Relaxed crystal structures

NbNBr2 (Imm2), relaxed in r2SCAN+D4:
{"group": "Imm2", "cell": {"a": 3.759, "b": 12.773, "c": 4.093}, "sites": [["Nb", "2a", 0, 0, 0.055], ["N", "2a", 0, 0, 0.4721], ["Br", "4d", 0, 0.3554, 0.469]]}

NbO2Br (Pnma), relaxed in r2SCAN+D4:
{"group": "Pnma", "cell": {"a": 19.62, "b": 3.679, "c": 3.889}, "sites": [["Nb", "4c", 0.0725, 0.25, 0.0383], ["O", "4c", 0.0803, 0.25, 0.4973], ["O", "4c", 0.4667, 0.25, 0.4852], ["Br", "4c", 0.3225, 0.25, 0.4941]]}

NbOI2 (Pmn21), relaxed in r2SCAN+D4:
{"group": "Pmn2_1", "cell": {"a": 15.031, "b": 7.542, "c": 3.908}, "sites": [["Nb", "2a", 0, 0.3449, 0.035], ["Nb", "2a", 0, 0.9292, 0.0342], ["O", "2a", 0, 0.3493, 0.5018], ["O", "2a", 0, 0.9245, 0.5012], ["I", "4b", 0.1523, 0.1377, 0.9982], ["I", "4b", 0.1254, 0.6365, 0.9935]]}

NbOF2 (C2), relaxed in r2SCAN+D4:
{"group": "C2", "cell": {"a": 9.64, "b": 3.852, "c": 5.961, "beta": 108.49}, "sites": [["Nb", "4c", 0.0002, 0.038, 0.2267], ["O", "4c", 0.0063, 0.5099, 0.243], ["F", "4c", 0.1718, 0.0072, 0.0864], ["F", "4c", 0.1439, 1.0026, 0.576]]}
